Relaxed structures: I41/amd Mo2N(001) on Ia-3 Sc2O3(100)

5 cells of Mo2N(001) on 1 of Sc2O3(100), with [120] along [001]; the film is strained by +3.4% and +3.4% in the plane and −3.0% along its normal. The learned potential PET-MAD placed the film on the substrate, for up to three pairs of terminations. DFT then relaxed up to 6 Å on each side of the interface, with the rest of the substrate held and the rest of the film rigid, and the same atoms of each slab alone.

The strained slab of I41/amd Mo2N(001) alone (60 Mo and 30 N atoms), relaxed in r2SCAN+rVV10:
90
Lattice="9.8413 0 0 0 9.8413 0 0 0 23.04" pbc="T T F"
N 3.299 1.405 6.538
N 9.204 3.372 6.537
N 5.267 5.341 6.537
N 1.33 7.309 6.538
N 7.235 9.277 6.538
Mo 8.267 1.36 6.771
Mo 4.33 3.331 6.77
Mo 0.394 5.296 6.771
Mo 6.298 7.265 6.771
Mo 2.361 9.233 6.771
Mo 5.301 0.471 6.911
Mo 1.365 2.439 6.912
Mo 7.27 4.407 6.911
Mo 3.332 6.375 6.912
Mo 9.238 8.344 6.912
Mo 0.384 0.455 8.475
Mo 6.288 2.424 8.474
Mo 2.352 4.392 8.475
Mo 8.256 6.36 8.475
Mo 4.32 8.329 8.474
Mo 3.235 1.472 8.654
N 8.215 1.567 8.718
Mo 9.139 3.441 8.654
N 4.279 3.535 8.718
Mo 5.203 5.409 8.654
N 0.342 5.503 8.718
Mo 1.266 7.378 8.654
N 6.247 7.472 8.718
Mo 7.17 9.346 8.654
N 2.31 9.439 8.719
Mo 5.26 0.497 10.402
Mo 1.323 2.466 10.402
Mo 7.227 4.434 10.402
Mo 3.291 6.402 10.402
Mo 9.196 8.37 10.402
N 0.345 0.483 10.565
N 6.25 2.451 10.565
N 2.313 4.419 10.565
N 8.218 6.388 10.565
N 4.281 8.356 10.565
Mo 8.235 1.397 10.752
Mo 4.299 3.365 10.752
Mo 0.362 5.333 10.752
Mo 6.267 7.302 10.752
Mo 2.33 9.27 10.752
Mo 3.289 1.444 12.284
Mo 9.193 3.412 12.284
Mo 5.257 5.381 12.284
Mo 1.32 7.349 12.284
Mo 7.225 9.317 12.284
N 5.218 0.367 12.466
N 1.282 2.335 12.466
N 7.186 4.304 12.466
N 3.25 6.272 12.466
N 9.155 8.24 12.466
Mo 0.305 0.42 12.619
Mo 6.21 2.389 12.619
Mo 2.274 4.357 12.619
Mo 8.178 6.325 12.619
Mo 4.242 8.293 12.619
N 3.291 1.355 14.308
N 9.196 3.323 14.308
N 5.259 5.292 14.308
N 1.323 7.26 14.308
N 7.228 9.228 14.308
Mo 8.243 1.374 14.375
Mo 4.306 3.343 14.375
Mo 0.37 5.311 14.375
Mo 6.275 7.279 14.375
Mo 2.338 9.248 14.375
Mo 5.228 0.458 14.54
Mo 1.292 2.426 14.54
Mo 7.197 4.394 14.54
Mo 3.26 6.363 14.54
Mo 9.165 8.331 14.54
Mo 0.347 0.42 16.141
Mo 6.252 2.389 16.141
Mo 2.315 4.357 16.141
Mo 8.22 6.325 16.141
Mo 4.284 8.293 16.141
Mo 3.156 1.515 16.252
Mo 9.061 3.484 16.252
Mo 5.125 5.452 16.252
Mo 1.188 7.42 16.252
Mo 7.093 9.388 16.252
N 8.257 1.407 16.487
N 4.321 3.375 16.487
N 0.384 5.343 16.487
N 6.289 7.311 16.487
N 2.353 9.28 16.487

The interface (60 Mo, 30 N, 96 O and 64 Sc atoms), relaxed in r2SCAN+rVV10:
250
Lattice="9.8413 0 0 0 9.8413 0 0 0 46.08" pbc="T T F"
O 6.272 3.726 6.664
O 8.486 6.121 6.663
Sc 5.436 2.523 7.823
Sc 7.379 4.925 7.78
Sc 9.33 7.316 7.827
Sc 2.461 0.001 8.232
O 3.631 1.706 8.511
O 1.294 8.139 8.51
O 6.395 1.089 8.813
O 8.736 3.509 8.818
O 6.023 6.335 8.817
O 8.369 8.752 8.813
O 1.22 0.989 9.319
O 6.046 3.674 9.335
O 8.712 6.167 9.334
O 3.703 8.853 9.32
Sc 7.507 2.391 9.986
Sc 7.256 7.45 9.987
Sc 5.036 0.363 10.09
Sc 9.727 9.479 10.092
Sc 2.496 2.328 10.185
Sc 9.573 4.614 10.206
Sc 5.191 5.227 10.207
Sc 2.428 7.515 10.186
O 3.816 3.744 11.011
O 1.106 6.099 11.01
O 8.817 1.152 11.069
O 5.946 8.691 11.07
O 1.144 3.413 11.32
O 3.778 6.429 11.321
O 3.425 1.072 11.392
O 1.496 8.77 11.392
O 6.117 1.499 11.52
O 8.262 3.804 11.472
O 6.502 6.04 11.472
O 8.647 8.345 11.52
Sc 2.46 4.919 12.138
Sc 7.38 0 12.223
Sc 4.604 2.463 12.549
Sc 0.318 7.379 12.549
Sc 9.483 2.446 12.554
Sc 5.28 7.397 12.553
Sc 2.46 0 12.923
Sc 7.38 4.921 12.955
O 1.17 1.522 13.614
O 6.091 3.399 13.614
O 8.671 6.442 13.614
O 3.75 8.32 13.614
O 8.32 1.066 13.718
O 3.399 3.855 13.718
O 1.522 5.987 13.718
O 6.442 8.775 13.718
O 3.855 1.17 14.069
O 8.775 3.75 14.069
O 5.987 6.091 14.069
O 1.066 8.671 14.069
Sc 0 0.351 15.008
Sc 2.46 2.46 15.008
Sc 7.381 2.46 15.008
Sc 4.921 4.57 15.008
Sc 0 5.272 15.008
Sc 2.46 7.381 15.008
Sc 7.381 7.381 15.008
Sc 4.921 9.49 15.008
O 5.987 1.17 15.947
O 1.066 3.75 15.947
O 3.855 6.091 15.947
O 8.775 8.671 15.947
O 1.522 1.066 16.298
O 6.442 3.855 16.298
O 8.32 5.987 16.298
O 3.399 8.775 16.298
O 8.671 1.522 16.402
O 3.75 3.399 16.402
O 1.17 6.442 16.402
O 6.091 8.32 16.402
Sc 7.381 0 17.117
Sc 2.46 4.921 17.117
Sc 0.351 2.46 17.468
Sc 5.272 2.46 17.468
Sc 4.57 7.381 17.468
Sc 9.49 7.381 17.468
Sc 2.46 0 17.819
Sc 7.381 4.921 17.819
O 3.75 1.522 18.534
O 8.671 3.399 18.534
O 6.091 6.442 18.534
O 1.17 8.32 18.534
O 6.442 1.066 18.639
O 1.522 3.855 18.639
O 3.399 5.987 18.639
O 8.32 8.775 18.639
O 1.066 1.17 18.99
O 5.987 3.75 18.99
O 8.775 6.091 18.99
O 3.855 8.671 18.99
Sc 4.921 0.351 19.929
Sc 2.46 2.46 19.929
Sc 7.381 2.46 19.929
Sc 0 4.57 19.929
Sc 4.921 5.272 19.929
Sc 2.46 7.381 19.929
Sc 7.381 7.381 19.929
Sc 0 9.49 19.929
O 8.775 1.17 20.867
O 3.855 3.75 20.867
O 1.066 6.091 20.867
O 5.987 8.671 20.867
O 3.399 1.066 21.219
O 8.32 3.855 21.219
O 6.442 5.987 21.219
O 1.522 8.775 21.219
O 6.091 1.522 21.323
O 1.17 3.399 21.323
O 3.75 6.442 21.323
O 8.671 8.32 21.323
Sc 7.381 0.002 22.012
Sc 2.456 4.923 21.983
Sc 4.574 2.445 22.38
Sc 9.517 2.46 22.402
Sc 0.348 7.392 22.391
Sc 5.243 7.388 22.395
Sc 2.457 -0.001 22.725
Sc 7.394 4.922 22.805
O 1.182 1.5 23.43
O 3.729 8.348 23.427
O 8.335 1.053 23.545
O 3.362 3.831 23.457
O 1.546 6.003 23.489
O 6.42 8.798 23.536
O 6.089 3.407 23.604
O 8.697 6.433 23.63
O 3.902 1.161 23.864
O 8.762 3.742 23.938
O 6.029 6.107 23.906
O 1.008 8.682 23.869
Sc 4.724 4.62 24.697
Sc 7.419 2.285 24.801
Sc 0.216 5.244 24.77
Sc 7.343 7.558 24.779
Sc 0.044 0.327 24.899
Sc 2.551 2.379 24.879
Sc 2.368 7.474 24.911
Sc 4.859 9.511 24.893
O 3.794 6.177 25.567
O 6.159 1.024 25.733
O 1.136 3.689 25.672
O 8.596 8.808 25.727
O 3.829 3.466 26.042
O 1.51 1.084 26.104
O 3.41 8.764 26.111
O 1.167 6.34 26.163
O 8.688 1.625 26.308
O 6.073 8.197 26.279
Sc 2.558 4.9 26.796
Sc 7.356 9.818 26.93
Sc 0.529 2.369 27.168
Sc 4.424 7.468 27.182
O 4.064 5.636 27.995
O 1.6 3.838 28.249
N 1.196 1.503 29.326
N 7.192 9.779 29.311
N 9.331 5.989 29.439
N 3.32 7.939 29.388
Mo 2.78 2.763 29.629
N 5.594 3.891 29.626
Mo 9.141 0.784 29.652
Mo 7.444 4.985 29.723
Mo 1.324 7.046 29.704
Mo 5.238 9.045 29.699
Mo 6.399 2.046 29.841
Mo 4.496 5.669 29.841
Mo 8.348 7.837 29.778
Mo 2.447 9.763 29.864
Mo 0.46 4.072 29.98
Mo 4.393 1.056 31.419
Mo 8.377 2.917 31.423
Mo 2.537 4.936 31.437
Mo 6.357 6.864 31.416
Mo 0.349 8.792 31.439
N 3.523 2.907 31.503
Mo 3.506 7.706 31.536
Mo 7.338 9.69 31.534
N 9.341 0.894 31.633
Mo 1.355 1.835 31.575
Mo 9.306 5.841 31.59
N 1.539 6.829 31.639
N 5.458 8.718 31.634
Mo 5.433 3.851 31.707
N 7.449 4.818 31.682
Mo 6.374 1.877 33.341
Mo 0.524 3.796 33.325
Mo 4.425 5.823 33.349
Mo 2.437 9.786 33.306
Mo 8.301 7.845 33.357
N 4.384 0.891 33.498
N 8.334 2.841 33.501
N 2.408 4.833 33.51
N 6.355 6.802 33.501
N 0.455 8.769 33.515
Mo 3.327 2.887 33.597
Mo 9.245 0.902 33.7
Mo 7.246 4.839 33.697
Mo 1.408 6.862 33.676
Mo 5.337 8.814 33.679
Mo 1.432 1.891 35.222
Mo 5.369 3.86 35.222
Mo 9.305 5.828 35.222
Mo 3.401 7.796 35.222
Mo 7.337 9.764 35.222
N 6.26 1.853 35.404
N 0.355 3.821 35.404
N 4.292 5.789 35.404
N 8.228 7.758 35.404
N 2.324 9.726 35.404
Mo 4.345 0.877 35.558
Mo 8.281 2.845 35.558
Mo 2.377 4.813 35.558
Mo 6.313 6.781 35.558
Mo 0.408 8.75 35.558
N 1.343 1.894 37.246
N 5.28 3.862 37.246
N 9.216 5.83 37.246
N 3.311 7.799 37.246
N 7.248 9.767 37.246
Mo 9.236 0.941 37.313
Mo 3.331 2.909 37.313
Mo 7.267 4.877 37.313
Mo 1.363 6.846 37.313
Mo 5.299 8.814 37.313
Mo 6.351 1.863 37.478
Mo 0.446 3.831 37.478
Mo 4.382 5.799 37.478
Mo 8.319 7.768 37.478
Mo 2.414 9.736 37.478
Mo 4.345 0.918 39.08
Mo 8.282 2.886 39.08
Mo 2.377 4.855 39.08
Mo 6.313 6.823 39.08
Mo 0.409 8.791 39.08
Mo 1.503 1.759 39.19
Mo 5.44 3.727 39.19
Mo 9.377 5.696 39.19
Mo 3.472 7.664 39.19
Mo 7.408 9.632 39.19
N 9.268 0.955 39.425
N 3.363 2.924 39.425
N 7.3 4.892 39.425
N 1.395 6.86 39.425
N 5.331 8.829 39.425
